Relaxed structures from a DFT study of a Si dangling bond (backed by three Si, a centre of the Pb family) near the interface of HfO2/SiO2 on Si(110)

They can include metastable forms and reference structures, such as a clean host or a free molecule. Learned potentials proposed many of the starting structures, and made any amorphous part.

A periodic cell (H7Hf68O260Si244, charge +1), relaxed in HSE06:
579
Lattice="10.8885 11.549 0 -10.8885 11.549 0 -0.6497 0.8591 35.8661" pbc="T T T"
Si 2.397 5.857 0.182
Si 2.397 17.407 0.181
Si -2.87 6.002 0.294
Si 1.174 7.911 0.327
Si -4.177 7.977 0.269
Si 6.709 7.979 0.268
Si -8.343 9.864 0.251
Si 2.545 9.863 0.251
Si -2.988 10.041 0.342
Si 7.899 10.041 0.343
Si -2.871 17.552 0.287
Si 1.175 19.462 0.326
Si -4.124 15.514 0.361
Si 6.764 15.514 0.365
Si -4.389 11.933 0.53
Si 6.499 11.934 0.532
Si -2.782 13.601 0.525
Si 8.107 13.601 0.528
Si -8.301 13.688 0.475
Si 2.588 13.688 0.476
Si 1.11 15.493 0.547
Si 1.109 3.944 0.55
Si -9.654 11.776 0.566
Si 1.235 11.776 0.566
Si 3.926 5.966 2.087
Si 3.927 17.516 2.087
Si -5.584 7.911 2.188
Si 5.303 7.911 2.187
Si -7.001 9.802 2.225
Si 3.886 9.802 2.227
Si -1.551 5.983 2.284
Si -0.168 7.92 2.29
Si -1.559 9.857 2.271
Si -5.538 15.62 2.279
Si 5.351 15.621 2.282
Si -1.55 17.533 2.275
Si -0.169 19.471 2.287
Si -1.56 21.407 2.271
Si -1.449 2.102 2.428
Si -5.71 11.758 2.405
Si 5.178 11.758 2.407
Si -1.448 13.65 2.425
Si -6.957 13.73 2.383
Si 3.932 13.731 2.383
Si -0.196 15.609 2.449
Si -0.122 0.174 2.456
Si -0.195 4.06 2.454
Si -0.121 11.722 2.455
Si 2.589 5.991 4.115
Si 2.59 17.542 4.113
Si -2.882 6.001 4.215
Si -4.271 7.897 4.163
Si 1.188 7.895 4.212
Si 6.616 7.899 4.161
Si -8.321 9.8 4.197
Si -2.895 9.812 4.21
Si 2.565 9.798 4.2
Si 7.992 9.814 4.209
Si -4.248 11.737 4.241
Si 6.639 11.74 4.245
Si -4.228 15.624 4.227
Si 6.66 15.626 4.23
Si -2.885 17.55 4.201
Si 1.189 19.447 4.207
Si 1.207 4.094 4.311
Si -9.641 11.738 4.307
Si 1.247 11.738 4.306
Si -8.349 13.712 4.268
Si -2.906 13.672 4.258
Si 2.54 13.711 4.269
Si 7.982 13.674 4.261
Si 1.209 15.643 4.303
Si -1.53 5.992 6.141
Si 3.912 5.983 6.092
Si -5.61 7.896 6.095
Si 5.273 7.898 6.09
Si -6.952 9.819 6.122
Si -1.529 9.813 6.14
Si 3.932 9.82 6.125
Si -5.61 11.754 6.144
Si 5.277 11.753 6.148
Si -5.607 15.616 6.129
Si 5.284 15.617 6.135
Si -1.526 17.543 6.121
Si 3.915 17.533 6.089
Si -0.153 19.452 6.142
Si -1.532 21.369 6.14
Si -1.524 2.136 6.178
Si -0.167 4.073 6.22
Si -0.149 7.897 6.151
Si -0.167 11.743 6.159
Si 10.718 11.749 6.158
Si -6.956 13.689 6.152
Si -1.52 13.681 6.173
Si 3.934 13.691 6.153
Si -0.169 15.62 6.208
Si -2.901 5.989 8.042
Si -4.279 7.895 8.024
Si 6.604 7.904 8.017
Si 1.229 11.745 8.025
Si -9.663 11.753 8.024
Si -2.917 17.544 8.006
Si 1.231 19.461 8.045
Si 1.208 4.057 8.139
Si 2.578 5.97 8.062
Si 1.228 7.908 8.06
Si -8.305 9.834 8.057
Si -2.914 9.813 8.056
Si 2.587 9.824 8.066
Si 7.968 9.821 8.056
Si -4.255 11.757 8.058
Si 6.625 11.766 8.067
Si -8.316 13.689 8.069
Si -2.889 13.685 8.097
Si 2.573 13.682 8.068
Si 7.997 13.688 8.104
Si -4.255 15.604 8.052
Si 1.214 15.604 8.12
Si 6.634 15.608 8.06
Si 2.578 17.522 8.058
Si -1.466 17.558 9.841
Si -1.476 6.003 9.903
Si -5.639 7.895 9.945
Si 5.251 7.886 9.943
Si -0.191 11.725 9.858
Si -0.145 19.486 9.946
Si -0.19 23.292 9.861
Si -1.488 2.134 10.012
Si 3.911 5.938 10.029
Si -0.138 7.922 9.965
Si -6.972 9.836 10.014
Si -1.54 9.817 9.967
Si 3.912 9.83 10.034
Si -5.619 11.764 9.967
Si 5.262 11.76 9.984
Si -6.999 13.691 10.017
Si -1.484 13.668 10.005
Si 3.881 13.699 10.021
Si -5.587 15.584 9.991
Si -0.174 15.625 10.036
Si 5.305 15.582 10.003
Si 3.919 17.489 10.017
Si -1.54 21.385 9.963
Si -0.162 4.08 10.068
Si -9.769 11.748 11.746
Si 1.113 11.732 11.747
Si -2.831 17.535 11.726
Si -2.802 6.002 11.792
Si -4.188 7.88 11.773
Si 6.705 7.904 11.775
Si -4.228 11.762 11.847
Si -8.521 13.732 11.846
Si -4.047 15.552 11.795
Si 6.851 15.578 11.801
Si 1.277 19.446 11.821
Si 1.239 7.875 11.876
Si -2.857 9.823 11.928
Si 8.038 9.838 11.929
Si 6.662 11.785 11.862
Si 2.344 13.727 11.85
Si 2.54 5.948 11.982
Si 2.526 9.847 11.973
Si -8.352 9.88 11.954
Si -2.788 13.6 11.962
Si 8.107 13.615 11.977
Si 2.56 17.514 11.98
Si 1.025 4.078 12.122
Si 1.01 15.68 12.09
Si -1.281 17.463 13.425
Si -5.521 15.658 13.521
Si 5.365 15.66 13.523
Si -5.736 11.992 13.602
Si 5.137 12.003 13.608
Si -7.053 13.899 13.592
Si 3.815 13.916 13.588
Si -5.505 8.015 13.671
Si 5.388 8.003 13.675
Si -6.788 9.93 13.741
Si 4.107 9.928 13.749
Si -0.136 11.686 13.694
Si -0.128 23.268 13.698
Si -1.615 5.989 13.797
Si 4.066 6.011 13.79
Si -0.082 7.773 13.783
Si -1.411 9.672 13.832
Si 4.073 17.567 13.8
Si -0.013 19.383 13.762
Si -1.409 21.244 13.838
Si -1.674 1.899 14.108
Si -0.448 3.989 14.143
Si -1.703 13.39 14.097
Si -0.46 15.456 14.196
O -9.658 11.869 14.667
O 1.216 11.866 14.663
H -5.012 12.243 14.849
H -2.603 6.201 14.89
O 6.389 8.298 14.94
H 5.826 12.295 14.869
O -4.54 8.332 14.955
O -7.589 14.343 15.117
O 3.269 14.353 15.111
O 0.823 7.797 15.184
O -5.251 15.519 15.184
O 5.617 15.509 15.188
O 0.841 19.328 15.177
O 3.515 5.483 15.28
O -2.15 9.331 15.268
O 3.502 17.038 15.282
O -2.125 20.844 15.268
O -7.041 9.706 15.361
O 3.884 9.688 15.373
O -2.658 13.008 15.395
O 8.243 13.025 15.393
O 0.24 4.23 15.646
O 0.216 15.76 15.668
Si -6.773 15.591 15.84
Si 4.096 15.592 15.839
Si -3.623 9.223 15.935
Si 7.278 9.218 15.925
O -4.05 10.783 16.107
O 6.863 10.785 16.053
Si -9.638 11.525 16.235
Si 1.246 11.531 16.234
O 0.438 21.679 16.34
O 0.424 10.148 16.363
Si 0.912 8.619 16.564
Si -3.279 12.119 16.636
Si 7.618 12.122 16.616
Si 0.927 20.157 16.562
Si -7.446 9.901 16.892
Si 3.441 9.902 16.891
O -8.198 11.337 16.924
O 2.696 11.342 16.899
O -10.394 12.669 17.017
O 0.507 12.695 17.009
Si -0.142 4.494 17.185
O 2.409 8.677 17.172
Si -0.169 16.037 17.211
O 2.42 20.213 17.174
O -1.5 5.372 17.343
O -3.704 8.486 17.348
O 7.176 8.505 17.348
O -1.529 16.913 17.331
O -6.834 15.474 17.424
O 4.034 15.471 17.422
O 6.535 12.944 17.518
O -4.353 12.961 17.526
O -2.099 11.642 17.632
O 8.784 11.625 17.622
O -0.058 8.031 17.681
O -0.052 19.568 17.668
O -0.473 3.152 18.012
O 1.042 5.252 17.985
O -0.492 14.695 18.034
O 1.016 16.805 17.989
O -6.369 9.912 18.094
O 4.513 9.922 18.099
Si 0.476 1.921 18.396
Si 0.474 13.469 18.402
O -3.84 5.886 18.635
O -3.855 17.448 18.628
Si -2.252 5.749 18.701
Si -2.27 17.307 18.696
O -8.956 13.855 18.997
O 1.926 13.865 19.004
Si 6.515 13.347 19.1
Si -4.372 13.353 19.11
O -1.911 18.879 19.134
O -1.907 7.322 19.154
Hf -4.034 7.934 19.185
Si -0.411 7.999 19.236
Hf -4.045 19.494 19.186
Si -0.413 19.548 19.224
O -3.587 14.722 19.333
O 7.297 14.717 19.324
Hf -7.236 15.264 19.343
Hf 3.654 15.263 19.346
Hf -1.769 11.127 19.495
Hf 9.119 11.132 19.489
O -0.112 1.014 19.635
Si 1.239 5.536 19.59
O -0.105 12.55 19.635
Si 1.232 17.086 19.595
O -6.111 7.91 19.668
O 4.767 7.915 19.665
Si -6.658 9.485 19.656
Si 4.225 9.491 19.658
O -5.878 13.606 19.745
O 5.01 13.601 19.741
O 2.823 5.563 19.816
O 2.816 17.107 19.807
O -3.17 9.623 19.877
O 7.722 9.624 19.879
O 0.584 6.978 19.979
O -0.513 9.437 19.966
O -3.621 12.166 19.965
O 7.27 12.164 19.962
O 0.58 18.532 19.977
O -0.512 20.988 19.951
O -1.899 4.978 20.078
O -8.147 9.805 20.131
O 2.738 9.814 20.137
O -1.907 16.543 20.073
O 0.566 4.364 20.465
O 0.555 15.919 20.471
O -5.877 16.337 20.5
O 5.014 16.339 20.498
Hf -3.898 4.55 20.717
O -5.644 10.132 20.728
O 5.249 10.13 20.726
Hf -3.903 16.104 20.721
O -4.184 6.722 21.008
O -4.191 18.278 21.004
Hf -9.278 13.006 21.067
Hf 1.612 13.005 21.072
O -7.89 14.494 21.121
O 3.001 14.494 21.123
Hf 4.485 6.649 21.422
Hf 4.498 18.199 21.43
O -1.853 11.29 21.528
O 9.038 11.285 21.524
Hf -3.971 10.768 21.606
Hf 6.92 10.769 21.605
O -7.716 12.031 21.796
O 3.173 12.031 21.802
Hf -0.795 4.652 21.921
Hf -0.803 16.225 21.924
O 3.086 7.97 22.022
O -10.166 11.198 21.981
O 0.72 11.2 21.988
Hf -6.301 13.653 21.981
Hf 4.59 13.652 21.982
O 3.097 19.52 22.024
O -1.341 7.458 22.099
Hf -8.4 9.998 22.144
O -4.502 14.613 22.056
O 6.389 14.611 22.055
O -1.348 18.997 22.092
Hf -0.894 9.441 22.239
Hf 2.484 9.997 22.151
Hf -0.894 20.982 22.23
O -2.812 5.03 22.509
O -2.824 16.585 22.511
O -3.096 9.213 22.595
O -5.233 12.009 22.627
O 5.656 12.006 22.626
O -3.095 20.761 22.593
O -1.445 2.878 22.7
O -1.442 14.446 22.705
O 1.011 2.158 22.814
O 3.396 5.58 22.789
Hf -3.147 7.123 22.81
O 1.013 13.706 22.818
O 3.401 17.13 22.79
Hf -3.158 18.676 22.811
O 0.948 8.784 22.949
O 0.95 20.33 22.937
O 0.514 5.549 22.979
O 0.52 17.104 22.981
O -5.277 7.397 23.101
O 5.604 7.396 23.099
Hf -0.753 12.438 23.242
Hf 10.138 12.427 23.237
Hf 1.776 6.975 23.451
Hf 1.783 18.527 23.452
O -7.134 14.445 23.715
O 3.757 14.444 23.716
O -7.105 10.017 23.762
O 3.782 10.015 23.765
Hf 7.572 14.447 23.751
Hf -3.318 14.458 23.752
O -1.097 10.503 23.895
O -2.662 12.534 23.872
O 8.228 12.519 23.873
O -1.093 22.04 23.888
O 5.977 16.228 24.45
O -4.913 16.231 24.453
Hf -6.878 16.393 24.531
Hf 4.013 16.392 24.532
Hf -6.007 8.489 24.624
Hf 4.878 8.486 24.625
O -4.608 10.123 24.63
O 6.279 10.118 24.628
Hf -5.925 11.676 24.578
Hf 4.963 11.672 24.578
O -2.555 6.707 24.748
Hf -8.98 13.848 24.734
Hf 1.91 13.849 24.736
O -2.557 18.262 24.748
O 3.333 7.105 24.828
O -4.839 13.417 24.806
O 6.051 13.413 24.803
O 3.337 18.657 24.83
O -10.692 12.703 25.005
O 0.195 12.71 25.009
O 2.09 4.279 25.266
O -7.761 12.329 25.253
O 3.128 12.328 25.254
O 2.09 15.828 25.266
O 0.69 6.798 25.357
Hf -2.616 10.529 25.415
Hf 8.274 10.529 25.409
O 0.693 18.35 25.357
O -2.942 3.512 25.646
O -2.943 15.066 25.649
Hf -3.743 5.439 26.014
O -5.025 7.081 25.998
O -1.214 9.185 25.985
Hf -3.744 16.991 26.017
O -5.028 18.631 25.999
O -1.208 20.738 25.987
Hf -1.091 7.314 26.116
Hf -1.089 18.866 26.115
O -1.988 12.017 26.466
O 8.901 12.015 26.465
O -6.384 9.224 26.592
O 4.503 9.225 26.594
O -5.648 11.802 26.636
O 5.244 11.801 26.635
O 3.894 5.412 26.655
Hf -4.449 13.892 26.748
Hf 6.439 13.889 26.747
O 3.895 16.96 26.654
Hf 1.755 5.677 26.806
Hf 1.755 17.226 26.806
O -9.289 13.602 26.882
O 1.602 13.602 26.884
Hf -10.985 12.073 27.048
Hf -0.096 12.075 27.05
O -3.531 9.863 27.087
O 7.357 9.86 27.08
O -6.48 14.111 27.21
O 4.408 14.11 27.209
O -2.305 6.128 27.325
O -2.304 17.68 27.325
O -9.154 10.836 27.373
O 1.733 10.836 27.374
Hf -7.642 12.352 27.411
Hf 3.248 12.35 27.411
O -4.658 15.82 27.413
O 6.231 15.818 27.41
Hf -6.431 7.334 27.461
Hf 4.456 7.335 27.464
O 0.145 4.678 27.573
O 2.443 7.542 27.606
O 0.147 16.227 27.574
O 2.445 19.09 27.606
Hf -5.184 10.208 27.918
Hf 5.708 10.207 27.917
O -0.127 7.418 27.979
O -0.126 18.967 27.978
Hf 1.118 9.04 28.273
Hf 1.119 20.589 28.271
Hf -6.49 15.736 28.429
Hf 4.401 15.735 28.429
O -0.423 1.762 28.479
O 2.459 4.557 28.473
O -0.493 10.46 28.485
O -4.054 13.161 28.509
O 6.833 13.166 28.51
O -0.422 13.313 28.48
O 2.461 16.106 28.473
O -0.492 22.008 28.485
Hf 1.036 3.051 28.699
Hf 1.039 14.601 28.701
O -5.556 8.505 28.937
O 5.337 8.504 28.939
Hf -1.12 5.677 28.983
O -6.607 11.437 29.013
O 4.284 11.436 29.013
Hf -1.119 17.227 28.982
O -5.987 17.613 29.034
O 4.905 17.613 29.031
O -8.258 13.385 29.263
O 2.632 13.384 29.264
O -2.633 4.626 29.734
O -2.829 11.294 29.691
O 8.057 11.295 29.683
O -2.632 16.176 29.733
Si -1.364 22.2 29.848
Si -1.36 10.653 29.852
Si -3.573 12.703 29.969
Si 7.315 12.704 29.968
O 0.192 4.342 30.136
O 1.747 8.96 30.076
O 0.194 15.893 30.137
O 1.747 20.51 30.075
O -6.21 14.845 30.327
O 4.679 14.844 30.327
O -1.633 9.187 30.373
O -1.646 20.733 30.36
O -1.162 6.748 30.646
Hf -5.529 7.229 30.637
Hf 5.359 7.228 30.639
Hf -6.786 12.69 30.587
Hf 4.104 12.688 30.588
O -2.557 13.747 30.634
O 8.333 13.746 30.634
O -1.16 18.298 30.645
O -0.448 11.501 30.874
O -4.862 12.457 30.9
O 6.028 12.456 30.901
O -0.455 23.044 30.876
O -3.667 7.584 31.026
O -3.667 19.125 31.034
Si -2.717 3.746 31.075
Si -2.718 15.296 31.074
Si -2.104 7.913 31.214
Si -2.104 19.462 31.212
O -6.898 8.396 31.386
O 3.99 8.396 31.387
Si 2.398 8.491 31.497
Si 2.398 20.041 31.496
O 0.428 2.322 31.652
Si 0.05 3.903 31.707
O 0.431 13.874 31.654
Si 0.051 15.454 31.708
Si -5.695 15.6 31.72
Si 5.194 15.6 31.72
O -6.051 17.147 31.709
O 4.841 17.147 31.707
O 1.792 7.051 31.919
O -4.1 15.455 31.884
O 6.789 15.453 31.885
O 1.792 18.6 31.917
O -1.499 4.087 32.112
O -7.594 11.786 32.13
O 3.297 11.784 32.13
Si -11.105 12.453 32.136
Si -0.213 12.455 32.137
O -1.5 15.636 32.111
O 1.1 4.667 32.665
O 1.995 9.522 32.661
O 1.099 16.219 32.667
O 1.997 21.071 32.661
O -1.908 8.318 32.768
O -6.459 14.668 32.83
O 4.43 14.669 32.831
O -1.9 19.876 32.763
O -1.599 12.661 32.939
O 9.288 12.662 32.94
Si -8.605 11.033 33.139
Si 2.285 11.033 33.14
O -10.023 11.794 33.12
O 0.868 11.796 33.121
Si 1.288 6.201 33.184
Si 1.288 17.753 33.183
O -0.176 6.625 33.687
O -0.176 18.177 33.687
Si -1.31 7.676 34.096
Si -1.309 19.23 34.093
O 2.273 6.413 34.478
Si -1.924 12.703 34.51
Si 8.963 12.703 34.512
Si -6.53 14.62 34.455
Si 4.359 14.621 34.457
O 2.273 17.965 34.477
O -8.141 10.937 34.703
O 2.748 10.935 34.704
O -2.464 6.885 34.904
H -5.729 8.804 34.946
H 5.158 8.807 34.945
O -2.713 11.338 34.907
O 8.174 11.338 34.907
O -2.74 14.043 34.934
O 8.149 14.044 34.937
O -8.07 14.628 34.942
O 2.819 14.629 34.943
O -2.469 18.44 34.894
O -0.635 8.83 35.011
O -5.85 13.253 35.014
O 5.039 13.254 35.016
O -5.769 15.966 34.965
O 5.119 15.967 34.968
O -0.636 20.382 35.01
O -0.512 1.252 35.247
O -0.512 12.803 35.248
H -0.489 4.627 35.284
H -0.487 16.175 35.28
